Relaxed structures: I41md NbP(001) on P3121 GeO2(01-11)

3 cells of NbP(001) on 1 of GeO2(01-11), with [1-10] along [2-1-10]; the film is strained by +4.5% and +0.1% in the plane and −1.9% along its normal. The learned potential PET-MAD placed the film on the substrate, for up to three pairs of terminations. DFT then relaxed up to 6 Å on each side of the interface, with the rest of the substrate held and the rest of the film rigid, and the same atoms of each slab alone.

The interface (18 Ge, 15 Nb, 36 O and 15 P atoms), relaxed in r2SCAN+rVV10:
84
Lattice="4.9275 0 0 2.4637 7.081 0 0 0 48" pbc="T T F"
O 1.922 3.822 6.917
Ge 1.347 3.501 8.433
O 4.547 3.68 8.788
O 1.713 1.775 8.976
O 2.029 4.395 9.851
Ge 3.739 4.542 10.03
Ge 1.084 0.762 10.152
O 4.21 6.26 10.161
O 4.343 1.021 10.567
O 4.205 3.881 11.614
O 1.928 1.11 12.02
Ge 3.634 0.478 12.054
O 6.314 5.869 12.193
Ge 5.172 4.695 12.792
O 4.369 1.251 13.429
Ge 1.1 1.782 13.536
O 1.296 3.524 13.545
O 4.19 5.61 13.908
O 1.726 1.236 15.07
O 3.76 3.322 15.433
Ge 3.564 5.064 15.442
O 6.833 5.595 15.549
Ge 2.727 2.137 16.192
O 4.369 5.761 16.834
Ge 6.027 6.292 16.941
O 3.76 0.952 16.95
O 1.726 3.039 17.313
O 6.654 5.745 18.475
O 1.296 0.75 18.838
Ge 1.1 2.492 18.847
O 4.369 3.023 18.954
Ge 2.727 6.647 19.597
O 1.905 3.189 20.239
Ge 3.564 3.72 20.347
O 3.76 5.462 20.355
O 4.19 0.467 20.718
O 4.19 3.173 21.881
O 6.223 5.26 22.244
Ge 6.027 7.001 22.253
O 1.905 0.451 22.36
Ge 5.219 4.049 22.998
O 4.353 0.7 23.591
Ge 1.107 1.117 23.779
O 1.305 2.868 23.774
O 4.226 4.886 24.155
O 1.87 5.342 25.194
O 1.63 0.584 25.345
Ge 3.318 4.384 25.555
O 3.388 2.681 25.797
Ge 2.153 1.673 26.707
Ge 5.975 5.693 26.683
O 4.301 5.178 26.909
O 3.497 0.293 27.166
O 2.022 4.492 27.594
Nb 1.307 2.965 29.043
Nb 3.485 5.275 29.018
Nb 3.761 0.634 29.247
P 1.268 0.544 29.917
P 3.75 2.99 29.952
P 6.055 5.347 30.041
Nb 2.445 1.797 31.826
Nb 4.852 4.166 31.877
Nb 2.422 6.528 31.861
P 4.892 1.803 32.77
P 2.403 4.152 32.774
P 4.882 6.539 32.792
Nb 1.181 0.621 34.663
Nb 3.644 2.981 34.663
Nb 6.108 5.341 34.663
P 3.647 0.62 35.572
P 1.183 2.98 35.572
P 3.647 5.341 35.572
Nb 4.881 1.799 37.44
Nb 2.418 4.159 37.44
Nb 4.881 6.519 37.44
P 2.42 1.799 38.377
P 4.883 4.16 38.377
P 2.42 6.52 38.377
Nb 3.652 0.619 40.301
Nb 1.189 2.979 40.301
Nb 3.652 5.34 40.301
P 1.188 0.617 41.144
P 3.651 2.978 41.144
P 6.115 5.338 41.144

The slab of P3121 GeO2(01-11) alone (18 Ge and 36 O atoms), relaxed in r2SCAN+rVV10:
54
Lattice="4.9275 0 0 2.4637 7.081 0 0 0 33.6" pbc="T T F"
O 1.922 3.822 6.693
Ge 1.347 3.501 8.209
O 4.547 3.68 8.563
O 1.713 1.775 8.752
O 2.029 4.395 9.626
Ge 3.739 4.542 9.806
Ge 1.084 0.762 9.927
O 4.21 6.26 9.937
O 4.343 1.021 10.342
O 4.205 3.881 11.389
Ge 3.634 0.478 11.829
O 1.928 1.11 11.796
O 6.314 5.869 11.969
Ge 5.172 4.695 12.568
O 4.369 1.251 13.204
Ge 1.1 1.782 13.311
O 1.296 3.524 13.32
O 4.19 5.61 13.683
O 1.726 1.236 14.845
O 3.76 3.322 15.208
Ge 3.564 5.064 15.217
O 6.833 5.595 15.324
Ge 2.727 2.137 15.967
O 4.369 5.761 16.609
O 3.76 0.952 16.726
Ge 6.027 6.292 16.717
O 1.726 3.039 17.088
O 6.654 5.745 18.251
O 1.296 0.75 18.614
Ge 1.1 2.492 18.622
O 4.369 3.023 18.73
Ge 2.727 6.647 19.372
O 1.905 3.189 20.015
Ge 3.564 3.72 20.122
O 3.76 5.462 20.131
O 4.19 0.467 20.494
O 4.19 3.173 21.656
O 6.223 5.26 22.019
Ge 6.027 7.001 22.028
O 1.905 0.451 22.135
Ge 5.168 4.11 22.823
O 1.382 2.912 23.402
O 4.328 0.721 23.494
Ge 1.125 1.22 23.479
O 4.124 4.892 23.911
O 6.76 5.297 24.76
O 1.799 0.687 24.99
O 3.976 2.684 25.361
Ge 3.427 1.085 25.453
Ge 3.263 4.377 25.451
Ge 5.993 5.365 26.36
O 4.306 5.271 26.583
O 3.94 0.041 26.699
O 2.088 4.058 26.891

The strained slab of I41md NbP(001) alone (15 Nb and 15 P atoms), relaxed in r2SCAN+rVV10:
30
Lattice="4.9275 0 0 2.4637 7.081 0 0 0 25.6" pbc="T T F"
Nb 3.609 0.578 6.731
Nb 1.146 2.938 6.731
Nb 3.609 5.298 6.731
P 1.146 0.578 7.499
P 3.61 2.938 7.499
P 6.073 5.299 7.499
Nb 2.378 1.758 9.413
Nb 4.842 4.118 9.413
Nb 2.378 6.479 9.413
P 4.842 1.758 10.335
P 2.378 4.118 10.335
P 4.842 6.479 10.335
Nb 1.146 0.578 12.214
Nb 3.61 2.938 12.214
Nb 6.074 5.299 12.214
P 3.612 0.577 13.123
P 1.148 2.938 13.123
P 3.612 5.298 13.123
Nb 4.847 1.756 14.991
Nb 2.383 4.116 14.991
Nb 4.847 6.477 14.991
P 2.385 1.757 15.928
P 4.849 4.117 15.928
P 2.385 6.477 15.928
Nb 3.618 0.576 17.852
Nb 1.154 2.936 17.852
Nb 3.618 5.297 17.852
P 1.153 0.575 18.695
P 3.617 2.935 18.695
P 6.081 5.295 18.695
